Relaxed structures from a DFT study of the Σ73 (11 -3 4)[11-2] symmetric tilt grain boundary in bcc W

They can include metastable forms and reference structures, such as a clean host or a free molecule. Learned potentials proposed many of the starting structures, and made any amorphous part.

One form of the boundary (W96), relaxed in r2SCAN:
96
Lattice="7.7624 0 0 2.5875 7.8161 0 0 0 25.7997" pbc="T T T"
W 8.408 4.848 0.092
W 4.524 1.301 0.352
W 3.214 5.595 0.599
W 7.116 2.056 0.88
W 5.832 6.351 1.135
W 1.95 2.818 1.422
W 8.397 7.08 1.711
W 4.509 3.541 1.892
W 0.637 0.06 2.185
W 7.121 4.323 2.412
W 3.247 0.772 2.738
W 1.929 5.064 3.019
W 5.776 1.461 3.205
W 4.539 5.837 3.351
W 8.433 2.377 3.766
W 7.116 6.437 4.323
W 3.21 3.087 4.397
W 5.796 3.712 4.608
W 9.694 7.239 4.574
W 1.969 0.392 5.002
W 4.495 0.994 5.736
W 7.049 1.73 5.874
W 4.461 5.638 5.905
W 1.907 4.902 6.043
W 7.144 4.3 6.777
W 4.52 3.331 7.206
W 3.208 7.62 7.171
W 8.385 6.995 7.383
W 1.941 2.529 7.457
W 5.846 6.285 8.013
W 7.126 1.929 8.429
W 3.189 5.369 8.574
W 4.517 1.156 8.761
W 8.422 4.68 9.042
W 1.946 0.415 9.368
W 5.812 3.968 9.594
W 9.683 7.449 9.887
W 3.222 3.172 10.068
W 7.125 6.726 10.358
W 8.419 2.443 10.645
W 4.528 5.964 10.9
W 5.801 1.687 11.18
W 1.936 5.209 11.428
W 3.233 0.94 11.688
W 7.117 4.477 11.938
W 0.646 0.186 12.221
W 4.529 3.722 12.458
W 8.408 7.247 12.741
W 1.942 2.968 12.992
W 5.826 6.515 13.251
W 7.136 2.222 13.499
W 3.234 5.76 13.78
W 4.518 1.465 14.035
W 8.4 4.998 14.321
W 1.953 0.736 14.611
W 5.841 4.275 14.792
W 9.713 7.756 15.085
W 3.229 3.493 15.311
W 7.102 7.045 15.637
W 8.421 2.752 15.919
W 4.573 6.355 16.105
W 5.811 1.979 16.25
W 1.917 5.44 16.666
W 3.234 1.379 17.222
W 7.14 4.729 17.296
W 0.655 0.577 17.474
W 4.554 4.104 17.508
W 8.381 7.424 17.902
W 5.855 6.822 18.636
W 5.889 2.178 18.805
W 3.301 6.086 18.774
W 8.442 2.914 18.943
W 3.206 3.516 19.677
W 7.141 0.196 20.071
W 5.83 4.485 20.105
W 1.965 0.821 20.283
W 8.409 5.287 20.357
W 4.504 1.531 20.913
W 3.224 5.887 21.329
W 7.161 2.447 21.474
W 5.833 6.66 21.661
W 1.927 3.136 21.942
W 8.404 7.401 22.268
W 4.538 3.848 22.494
W 0.666 0.367 22.787
W 7.128 4.644 22.968
W 3.225 1.09 23.258
W 1.93 5.373 23.545
W 5.821 1.852 23.799
W 4.549 6.13 24.08
W 8.414 2.607 24.328
W 7.117 6.876 24.588
W 3.233 3.339 24.838
W 9.704 7.63 25.121
W 5.821 4.094 25.358
W 1.942 0.569 25.641

One form of the boundary (W96), relaxed in r2SCAN:
96
Lattice="7.7624 0 0 2.5875 7.8161 0 0 0 25.8667" pbc="T T T"
W 6.383 5.33 0.067
W 2.502 1.804 0.328
W 8.967 6.093 0.559
W 5.091 2.571 0.863
W 3.814 6.838 1.099
W 7.656 3.296 1.383
W 6.354 7.576 1.604
W 2.511 4.058 1.868
W 6.422 0.557 2.13
W 5.093 4.779 2.541
W 1.208 1.264 2.725
W 7.656 5.52 2.892
W 3.815 2.087 3.162
W 2.57 6.331 3.33
W 6.372 2.771 3.954
W 5.053 7.03 4.049
W 1.233 3.525 4.149
W 7.64 7.798 4.229
W 2.679 1.585 5.468
W 6.458 5.087 5.504
W 9.086 5.882 5.463
W 7.74 0.861 5.653
W 3.9 4.364 5.855
W 5.286 0.202 6.677
W 1.348 3.612 6.817
W 5.249 7.155 6.941
W 6.525 2.891 7.111
W 2.719 6.449 7.546
W 3.955 2.205 7.765
W 7.804 5.665 8.069
W 1.356 1.383 8.253
W 5.248 4.928 8.459
W 6.566 0.672 8.832
W 2.661 4.188 9.07
W 6.517 7.715 9.355
W 7.815 3.427 9.599
W 3.964 6.964 9.851
W 5.244 2.702 10.098
W 9.128 6.221 10.384
W 2.661 1.94 10.626
W 6.536 5.468 10.899
W 7.844 1.19 11.156
W 3.962 4.723 11.416
W 5.251 0.446 11.676
W 1.373 3.975 11.945
W 5.25 7.502 12.215
W 6.538 3.226 12.474
W 2.661 6.752 12.734
W 3.967 2.486 13.001
W 7.847 6.012 13.261
W 1.383 1.723 13.493
W 5.259 5.245 13.796
W 6.535 0.978 14.032
W 2.694 4.52 14.317
W 3.996 0.241 14.538
W 7.839 3.758 14.801
W 3.928 7.259 15.063
W 5.257 3.037 15.475
W 9.142 6.552 15.659
W 2.694 2.296 15.825
W 6.535 5.729 16.095
W 7.78 1.485 16.264
W 3.978 5.046 16.887
W 5.297 0.786 16.982
W 9.117 4.291 17.082
W 2.709 0.018 17.162
W 1.264 1.934 18.397
W 3.892 2.729 18.437
W 7.671 6.231 18.401
W 2.61 6.955 18.586
W 6.45 3.452 18.788
W 5.064 7.615 19.61
W 9.002 4.204 19.75
W 5.101 0.661 19.874
W 3.825 4.926 20.045
W 7.631 1.367 20.479
W 6.395 5.612 20.698
W 2.546 2.151 21.002
W 8.994 6.433 21.186
W 5.102 2.888 21.392
W 3.784 7.145 21.765
W 7.688 3.628 22.003
W 3.833 0.101 22.289
W 2.535 4.389 22.532
W 6.386 0.852 22.784
W 5.106 5.114 23.031
W 1.222 1.595 23.318
W 7.689 5.876 23.559
W 3.814 2.348 23.832
W 2.506 6.626 24.09
W 6.388 3.093 24.349
W 5.099 7.37 24.61
W 8.976 3.841 24.879
W 5.1 0.314 25.148
W 3.812 4.59 25.408
W 7.689 1.065 25.667

One form of the boundary (W188), relaxed in r2SCAN:
188
Lattice="10.3499 7.8161 0 -5.1749 7.8161 0 0 0 25.2766" pbc="T T T"
W 7.772 9.394 0.126
W -0.014 9.387 0.167
W -3.881 5.862 0.407
W 3.881 5.862 0.407
W 2.601 10.154 0.646
W -0.01 2.331 0.687
W 6.487 6.637 0.893
W -1.306 6.596 0.971
W 2.563 3.065 1.209
W 5.188 10.901 1.153
W 1.264 7.343 1.441
W 9.066 7.375 1.428
W -0.015 11.644 1.687
W 7.765 11.643 1.74
W 3.901 8.122 1.948
W -3.876 8.107 2.005
W 2.617 12.41 2.194
W -0.017 4.565 2.328
W 6.476 8.868 2.515
W -1.321 8.835 2.56
W 2.568 5.303 2.756
W 5.17 13.144 2.758
W 1.257 9.611 2.956
W 9.072 9.643 3.052
W 5.192 6.118 3.221
W -2.589 6.073 3.319
W 3.908 10.371 3.475
W 1.297 2.538 3.608
W 7.797 6.839 3.739
W -0.036 6.796 3.878
W 3.829 3.241 4.042
W 6.467 11.1 4.034
W 2.574 7.574 4.171
W 5.169 15.408 4.316
W 1.278 11.918 4.435
W -1.34 4.115 4.931
W 5.142 8.402 5.07
W -2.545 8.16 5.223
W 1.262 4.82 5.268
W 3.911 12.471 5.298
W -0.055 8.996 5.403
W 7.783 9.072 5.37
W 3.903 5.533 5.474
W 2.472 9.959 5.607
W 6.381 13.419 5.554
W 0.129 2.03 5.87
W 6.672 6.32 5.967
W 2.613 2.761 6.576
W 9.118 7.087 6.646
W 0.008 11.386 6.687
W 2.595 7.478 6.764
W 6.53 10.995 6.806
W 0.025 6.669 6.876
W 4.084 10.228 7.485
W -2.458 5.938 7.582
W 5.059 6.051 7.845
W 8.968 9.511 7.898
W 2.533 5.088 8.049
W 1.315 9.441 7.978
W 5.195 12.98 8.082
W 0.043 4.252 8.229
W 6.498 8.563 8.154
W -1.325 8.728 8.184
W 2.554 12.31 8.382
W -3.927 8.023 8.521
W 3.866 8.01 9.017
W 7.757 11.5 9.136
W -0.013 11.482 9.281
W 1.241 7.149 9.41
W 9.055 7.192 9.418
W 2.551 2.888 9.573
W 5.209 10.747 9.713
W -1.29 6.446 9.844
W 6.496 6.463 9.977
W -0.001 2.164 10.133
W 2.605 10.026 10.231
W 6.484 13.551 10.4
W 3.844 5.703 10.496
W -0.019 9.211 10.695
W 7.757 9.236 10.694
W 1.267 4.927 10.892
W 3.889 12.776 10.937
W -2.604 8.473 11.124
W 5.205 8.502 11.258
W -1.288 4.199 11.447
W 1.314 12.03 11.504
W 5.177 15.552 11.712
W 2.573 7.736 11.765
W 3.852 3.435 12.011
W 6.478 11.283 12.024
W -0.024 6.973 12.243
W 7.775 6.993 12.299
W 1.282 2.688 12.481
W 3.899 10.545 12.559
W -2.597 6.239 12.765
W 5.189 6.245 12.806
W -1.294 1.954 13.045
W 1.294 9.77 13.045
W 2.574 5.479 13.285
W 5.184 13.302 13.326
W -1.312 8.996 13.531
W 6.481 9.037 13.609
W -0.013 4.731 13.792
W 2.612 12.567 13.847
W -3.891 8.257 14.066
W 3.911 8.289 14.079
W 5.19 3.988 14.325
W -2.59 3.989 14.379
W 1.274 7.51 14.586
W 9.051 7.525 14.644
W 2.558 3.223 14.832
W 5.192 11.067 14.967
W -1.301 6.764 15.154
W 6.496 6.797 15.198
W 0.005 2.488 15.397
W 2.607 10.33 15.395
W 3.918 6.021 15.594
W -3.897 5.99 15.69
W -0.018 9.514 15.859
W 7.764 9.56 15.957
W 1.266 5.262 16.113
W 3.878 13.094 16.247
W -2.622 8.793 16.377
W 5.211 8.836 16.517
W -1.292 4.532 16.673
W 1.346 12.391 16.68
W 2.601 8.058 16.809
W 0.006 0.224 16.954
W 3.896 3.714 17.074
W 6.515 11.518 17.57
W 0.033 7.23 17.709
W 1.264 3.161 17.936
W 7.72 7.473 17.861
W 3.913 10.812 17.907
W -2.608 6.56 18.008
W 5.229 6.636 18.041
W 1.272 10.099 18.113
W -1.206 2.214 18.192
W 2.703 5.673 18.245
W 5.046 13.602 18.508
W -1.497 9.312 18.605
W 2.562 12.871 19.214
W 5.167 4.246 19.326
W -3.943 8.545 19.285
W -1.355 4.637 19.444
W 2.579 8.154 19.403
W 5.15 8.963 19.514
W 1.091 5.404 20.123
W 7.633 9.694 20.22
W -3.793 6.122 20.537
W 0.116 9.581 20.483
W 3.859 6.191 20.616
W -0.021 2.652 20.72
W 2.642 10.544 20.687
W 6.5 6.904 20.822
W -1.323 7.07 20.792
W 5.132 11.381 20.867
W 2.621 3.322 21.02
W 9.102 7.61 21.159
W 1.309 7.622 21.655
W -2.582 4.132 21.775
W 5.188 4.15 21.919
W 3.934 8.483 22.049
W -3.88 8.44 22.056
W 2.624 12.744 22.212
W -0.034 4.885 22.351
W 6.465 9.186 22.482
W -1.321 9.17 22.615
W 5.176 13.468 22.772
W 2.57 5.606 22.869
W -1.309 2.082 23.038
W 1.33 9.93 23.134
W -2.583 6.396 23.332
W 5.194 6.422 23.334
W 3.908 10.705 23.531
W 1.286 2.856 23.575
W 7.779 7.159 23.762
W -0.03 7.131 23.896
W 3.861 3.602 24.143
W 6.463 11.433 24.085
W -0.003 0.081 24.35
W 2.602 7.896 24.404
W 1.323 12.197 24.649
W -1.304 4.349 24.662
W -2.6 8.639 24.937
W 5.199 8.659 24.882
W 3.893 12.945 25.12
W 1.276 5.088 25.198

One form of the boundary (W96), relaxed in r2SCAN:
96
Lattice="7.7624 0 0 2.5875 7.8161 0 0 0 25.8668" pbc="T T T"
W 5.248 2.844 0.138
W 3.951 7.135 0.397
W 7.838 3.594 0.657
W 3.961 0.067 0.926
W 2.664 4.354 1.195
W 6.549 0.815 1.456
W 5.256 5.098 1.715
W 1.361 1.56 1.973
W 7.836 5.848 2.246
W 3.953 2.313 2.487
W 2.657 6.61 2.774
W 6.551 3.056 3.021
W 5.227 7.335 3.273
W 1.342 3.807 3.516
W 5.249 0.28 3.802
W 3.978 4.58 4.04
W 7.835 1.02 4.413
W 6.531 5.291 4.618
W 2.629 1.756 4.803
W 9.129 6.112 5.107
W 5.306 2.541 5.326
W 3.937 6.798 5.76
W 7.837 3.246 5.931
W 6.522 7.52 6.055
W 2.698 4.11 6.195
W 6.487 0.456 7.016
W 5.152 4.768 7.219
W 1.282 1.179 7.368
W 3.91 1.973 7.408
W 7.854 5.493 7.404
W 2.465 3.889 8.643
W 6.408 7.433 8.723
W 7.64 3.122 8.823
W 3.784 6.678 8.918
W 5.158 2.423 9.541
W 8.99 5.995 9.709
W 2.481 1.611 9.98
W 6.383 5.172 10.146
W 7.681 0.871 10.331
W 3.835 4.465 10.742
W 5.098 0.15 11.004
W 8.942 3.667 11.267
W 5.069 7.204 11.489
W 6.402 2.93 11.772
W 2.503 6.479 12.009
W 3.792 2.185 12.312
W 7.677 5.712 12.544
W 1.208 1.422 12.805
W 5.101 4.973 13.071
W 6.399 0.682 13.331
W 2.512 4.222 13.59
W 6.389 7.749 13.86
W 7.686 3.462 14.129
W 3.8 7.001 14.389
W 5.093 2.718 14.649
W 8.989 6.256 14.906
W 2.514 1.968 15.179
W 6.397 5.503 15.421
W 7.693 1.206 15.707
W 3.799 4.76 15.955
W 5.123 0.481 16.206
W 9.008 4.01 16.45
W 5.101 7.536 16.735
W 6.372 3.237 16.973
W 2.515 6.797 17.346
W 3.819 2.525 17.552
W 7.721 6.06 17.736
W 1.221 1.704 18.041
W 5.044 5.276 18.26
W 6.413 1.018 18.694
W 2.513 4.57 18.864
W 3.827 0.296 18.988
W 7.652 3.707 19.128
W 3.863 7.36 19.95
W 5.198 3.048 20.153
W 2.496 2.323 20.337
W 6.44 5.843 20.342
W 9.068 6.638 20.301
W 7.885 3.927 21.576
W 3.942 0.383 21.656
W 2.709 4.694 21.756
W 6.565 1.138 21.852
W 5.192 5.393 22.475
W 1.36 1.821 22.643
W 7.869 6.205 22.913
W 3.967 2.645 23.08
W 2.669 6.945 23.264
W 6.515 3.351 23.675
W 5.252 7.667 23.937
W 1.408 4.149 24.201
W 5.281 0.612 24.422
W 3.948 4.887 24.706
W 7.847 1.337 24.942
W 6.558 5.631 25.246
W 2.672 2.104 25.477
W 9.142 6.395 25.738

One form of the boundary (W192), relaxed in r2SCAN:
192
Lattice="7.7624 0 0 -2.5875 15.6322 0 0 0 25.8321" pbc="T T T"
W 0.653 4.739 0.098
W 3.201 12.604 0.097
W -0.676 9.038 0.339
W 4.498 1.232 0.376
W -2 13.298 0.529
W 3.181 5.462 0.62
W 7.112 1.989 0.712
W 1.905 9.821 0.897
W 5.814 6.267 1.118
W 0.641 14.168 1.128
W 4.476 10.569 1.449
W 1.943 2.584 1.682
W 0.627 7.004 1.719
W 3.181 14.879 1.746
W -0.712 11.277 1.879
W 4.514 3.397 1.959
W -1.983 15.505 1.963
W 3.174 7.792 2.153
W -0.612 4.302 2.367
W 1.906 12.146 2.408
W 5.829 8.536 2.663
W 4.473 12.799 3.037
W 1.918 4.945 3.096
W 0.587 9.265 3.194
W -0.738 13.499 3.236
W 7.043 1.745 3.283
W 4.479 5.751 3.319
W 4.485 1.021 3.409
W 3.09 10.225 3.872
W 1.964 0.402 4.146
W -0.687 6.493 4.322
W 5.729 10.782 4.525
W 5.81 3.731 4.558
W 1.89 7.223 4.582
W 0.567 11.553 4.581
W 4.517 15.038 4.566
W 4.422 8.178 4.728
W 3.217 3.084 4.751
W 1.937 14.237 4.812
W 0.673 2.356 5.397
W -0.654 13.621 5.801
W 5.782 1.431 5.945
W 4.569 5.753 5.904
W 0.709 9.258 5.978
W 1.926 5.016 6.132
W 4.508 12.765 6.057
W 3.26 0.723 6.411
W 5.996 8.503 6.625
W 1.988 12.05 6.721
W -0.623 4.291 6.758
W -1.946 15.628 6.953
W 3.235 7.756 7.091
W -0.659 11.278 7.234
W 4.518 3.476 7.279
W 3.242 14.824 7.413
W 0.669 7.007 7.463
W 4.533 10.533 7.641
W 1.965 2.756 7.74
W 0.679 14.085 7.994
W 5.862 6.263 8.124
W 7.129 1.992 8.265
W 1.962 9.8 8.296
W -1.959 13.316 8.525
W 3.223 5.517 8.608
W 4.536 1.22 8.794
W -0.612 9.056 8.867
W 3.246 12.57 9.027
W 0.668 4.779 9.084
W 1.952 0.488 9.298
W 4.547 8.322 9.376
W 5.834 4.01 9.616
W 0.664 11.839 9.589
W 4.542 15.358 9.811
W 1.959 7.557 9.896
W 3.249 3.254 10.126
W 5.831 11.092 10.101
W -0.609 6.806 10.413
W 1.958 14.605 10.351
W 0.674 2.518 10.618
W 3.258 10.354 10.644
W 4.546 6.054 10.939
W -0.611 13.868 10.854
W 5.838 1.761 11.141
W 0.675 9.603 11.192
W 4.53 13.115 11.397
W 1.964 5.295 11.461
W 3.249 1.007 11.691
W 5.834 8.847 11.712
W -0.612 4.554 11.963
W 1.965 12.386 11.99
W 0.685 0.275 12.153
W 3.262 8.1 12.248
W 4.556 3.779 12.48
W -0.619 11.614 12.459
W 3.242 15.138 12.674
W 0.69 7.334 12.766
W 1.974 3.028 13.013
W 4.522 10.894 13.014
W 5.851 6.594 13.255
W 0.677 14.4 13.292
W 7.175 2.334 13.445
W 1.994 10.17 13.536
W -1.937 13.643 13.628
W 3.27 5.812 13.814
W 4.534 1.464 14.044
W -0.639 9.365 14.034
W 0.699 5.064 14.365
W 4.548 8.629 14.635
W 3.232 13.048 14.598
W 1.994 0.753 14.662
W 5.887 4.355 14.795
W 7.158 0.127 14.879
W 0.661 12.236 14.875
W 2.001 7.841 15.069
W 3.269 3.486 15.324
W 5.786 11.33 15.283
W -0.654 7.096 15.579
W 0.702 2.834 15.953
W 3.257 10.688 16.012
W 4.588 6.368 16.11
W 5.913 2.133 16.152
W 0.696 9.881 16.235
W -1.868 13.888 16.199
W 0.69 14.612 16.325
W 2.085 5.407 16.788
W 3.211 15.23 17.062
W 5.862 9.139 17.238
W -0.554 4.85 17.441
W 0.658 0.594 17.482
W 4.608 4.079 17.497
W 3.284 8.41 17.498
W -0.635 11.901 17.474
W 0.753 7.454 17.644
W 3.238 1.395 17.728
W 1.958 12.548 17.668
W 4.502 13.276 18.313
W 5.829 2.011 18.717
W 0.605 9.88 18.82
W 4.466 6.374 18.894
W -0.607 14.201 18.861
W 0.667 2.867 18.973
W 3.249 10.617 19.048
W 1.915 14.91 19.327
W -0.821 7.129 19.541
W 3.187 3.582 19.637
W 5.798 11.341 19.674
W 7.121 0.004 19.869
W 1.94 7.876 20.007
W 5.834 4.354 20.15
W 0.657 12.157 20.195
W 1.932 0.808 20.329
W 4.506 8.625 20.379
W 0.642 5.099 20.557
W 3.21 12.876 20.656
W 4.496 1.547 20.91
W -0.687 9.369 21.04
W 3.213 5.833 21.212
W -1.954 13.64 21.181
W 7.134 2.316 21.441
W 1.952 10.115 21.524
W 0.639 14.412 21.71
W 5.787 6.576 21.783
W 1.929 3.062 21.943
W 4.507 10.853 22
W 3.222 15.144 22.215
W 0.628 7.31 22.292
W 4.511 3.793 22.505
W -0.659 11.623 22.532
W 0.633 0.274 22.727
W 3.215 8.075 22.813
W -0.656 4.54 23.017
W 1.926 12.378 23.042
W 3.217 1.027 23.267
W 5.784 8.826 23.329
W 4.5 13.114 23.534
W 1.917 5.279 23.56
W 5.786 1.764 23.77
W 0.629 9.579 23.855
W 4.5 6.03 24.108
W -0.663 13.872 24.057
W 0.645 2.517 24.313
W 3.211 10.338 24.377
W -0.659 6.785 24.628
W 1.926 14.625 24.607
W 3.21 3.246 24.906
W 5.787 11.078 24.879
W 4.49 15.357 25.069
W 1.912 7.532 25.164
W 5.794 4.018 25.375
W 0.619 11.853 25.396
W 1.933 0.494 25.59
W 4.485 8.298 25.682

The cleaved cell (W96), relaxed in r2SCAN:
96
Lattice="7.7624 0 0 2.5875 7.8161 0 0 0 38.7997" pbc="T T F"
W 4.575 5.68 6.998
W 5.838 1.403 7.248
W 2.029 4.956 7.486
W 3.319 0.65 7.712
W 7.192 4.198 7.935
W 3.316 7.67 8.149
W 4.567 3.422 8.34
W 8.445 6.96 8.597
W 1.966 2.655 8.833
W 5.852 6.188 9.13
W 7.117 1.911 9.372
W 3.22 5.443 9.685
W 4.509 1.152 9.952
W 8.396 4.688 10.199
W 1.927 0.405 10.467
W 5.815 3.939 10.737
W 9.695 7.481 10.993
W 3.232 3.189 11.231
W 7.13 6.728 11.52
W 8.42 2.446 11.769
W 4.545 5.984 12.044
W 5.835 1.701 12.298
W 1.953 5.229 12.568
W 3.241 0.95 12.831
W 7.135 4.482 13.09
W 0.662 0.196 13.355
W 4.539 3.731 13.603
W 8.422 7.259 13.875
W 1.951 2.976 14.122
W 5.837 6.523 14.386
W 7.146 2.228 14.633
W 3.243 5.767 14.919
W 4.528 1.472 15.164
W 8.412 5.006 15.455
W 1.963 0.742 15.742
W 5.853 4.284 15.93
W 9.728 7.763 16.219
W 3.24 3.499 16.448
W 7.119 7.052 16.773
W 8.433 2.758 17.05
W 4.59 6.365 17.24
W 5.821 1.985 17.384
W 1.932 5.445 17.807
W 3.25 1.39 18.361
W 7.156 4.738 18.427
W 0.671 0.584 18.607
W 4.569 4.111 18.642
W 8.396 7.436 19.036
W 5.874 6.828 19.769
W 5.921 2.191 19.934
W 3.319 6.094 19.908
W 8.472 2.924 20.071
W 3.234 3.526 20.813
W 7.165 0.204 21.199
W 5.856 4.492 21.236
W 1.99 0.83 21.413
W 8.435 5.297 21.479
W 4.529 1.538 22.036
W 3.248 5.897 22.463
W 7.188 2.459 22.601
W 5.855 6.667 22.792
W 1.953 3.146 23.073
W 8.426 7.407 23.399
W 4.563 3.856 23.629
W 0.689 0.378 23.914
W 7.15 4.651 24.109
W 3.251 1.097 24.396
W 1.957 5.382 24.687
W 5.844 1.859 24.925
W 4.568 6.137 25.206
W 8.441 2.615 25.449
W 7.14 6.882 25.707
W 3.263 3.356 25.96
W 9.734 7.642 26.242
W 5.853 4.11 26.496
W 1.974 0.579 26.757
W 8.43 4.853 27.023
W 4.552 1.319 27.271
W 3.243 5.593 27.559
W 7.121 2.073 27.8
W 5.829 6.343 28.063
W 1.942 2.812 28.335
W 8.409 7.098 28.6
W 4.521 3.561 28.845
W 0.649 0.032 29.115
W 7.131 4.317 29.423
W 3.279 0.779 29.667
W 1.978 5.062 29.966
W 5.872 1.549 30.199
W 4.581 5.828 30.459
W 8.502 2.26 30.645
W 7.202 6.598 30.862
W 3.337 3.055 31.089
W 9.807 7.366 31.313
W 5.847 3.811 31.551
W 2.003 0.279 31.802

The cleaved cell (W96), relaxed in r2SCAN:
96
Lattice="7.7624 0 0 2.5875 7.8161 0 0 0 38.7997" pbc="T T F"
W 5.904 1.362 6.757
W 3.389 0.685 7.234
W 7.105 4.197 7.485
W 3.335 7.752 7.69
W 4.656 3.418 7.92
W 8.502 6.99 8.133
W 2.055 2.658 8.417
W 5.876 6.195 8.589
W 7.19 1.928 8.865
W 3.264 5.455 9.096
W 4.574 1.158 9.43
W 8.441 4.7 9.635
W 1.969 0.424 9.931
W 5.834 3.945 10.222
W 9.73 7.479 10.471
W 3.262 3.211 10.718
W 7.145 6.719 10.99
W 8.448 2.463 11.273
W 4.562 5.983 11.495
W 5.873 1.704 11.788
W 1.982 5.24 12.033
W 3.279 0.953 12.302
W 7.168 4.5 12.564
W 0.7 0.202 12.829
W 4.573 3.744 13.084
W 8.457 7.268 13.359
W 1.985 2.983 13.606
W 5.871 6.532 13.866
W 7.176 2.234 14.116
W 3.279 5.775 14.388
W 4.563 1.48 14.643
W 8.446 5.013 14.929
W 1.996 0.749 15.215
W 5.885 4.294 15.407
W 9.759 7.769 15.693
W 3.273 3.507 15.927
W 7.15 7.06 16.249
W 8.465 2.764 16.532
W 4.62 6.372 16.717
W 5.855 1.993 16.858
W 1.964 5.456 17.281
W 3.281 1.396 17.838
W 7.188 4.741 17.908
W 0.704 0.591 18.083
W 4.6 4.12 18.122
W 8.428 7.442 18.51
W 5.907 6.835 19.247
W 5.939 2.196 19.412
W 3.352 6.104 19.388
W 8.494 2.927 19.553
W 3.253 3.534 20.29
W 7.187 0.212 20.678
W 5.879 4.499 20.717
W 2.013 0.833 20.891
W 8.456 5.304 20.962
W 4.552 1.548 21.518
W 3.267 5.901 21.941
W 7.208 2.464 22.083
W 5.877 6.672 22.268
W 1.975 3.152 22.55
W 8.447 7.415 22.872
W 4.584 3.861 23.107
W 0.71 0.386 23.392
W 7.171 4.657 23.584
W 3.271 1.105 23.871
W 1.975 5.388 24.157
W 5.866 1.867 24.412
W 4.588 6.142 24.684
W 8.459 2.624 24.934
W 7.16 6.891 25.193
W 3.282 3.36 25.441
W 9.748 7.652 25.715
W 5.874 4.11 25.971
W 1.993 0.592 26.236
W 8.454 4.862 26.498
W 4.569 1.332 26.767
W 3.286 5.612 27.012
W 7.15 2.075 27.304
W 5.861 6.371 27.527
W 1.97 2.811 27.81
W 8.437 7.119 28.082
W 4.555 3.571 28.329
W 0.659 0.037 28.577
W 7.144 4.333 28.869
W 3.266 0.792 29.164
W 1.987 5.066 29.369
W 5.851 1.547 29.703
W 4.603 5.836 29.935
W 8.463 2.287 30.211
W 7.23 6.566 30.383
W 3.327 3.082 30.667
W 9.831 7.326 30.88
W 5.922 3.844 31.11
W 1.93 0.289 31.314
W 8.564 4.593 31.565
W 3.317 5.27 32.042
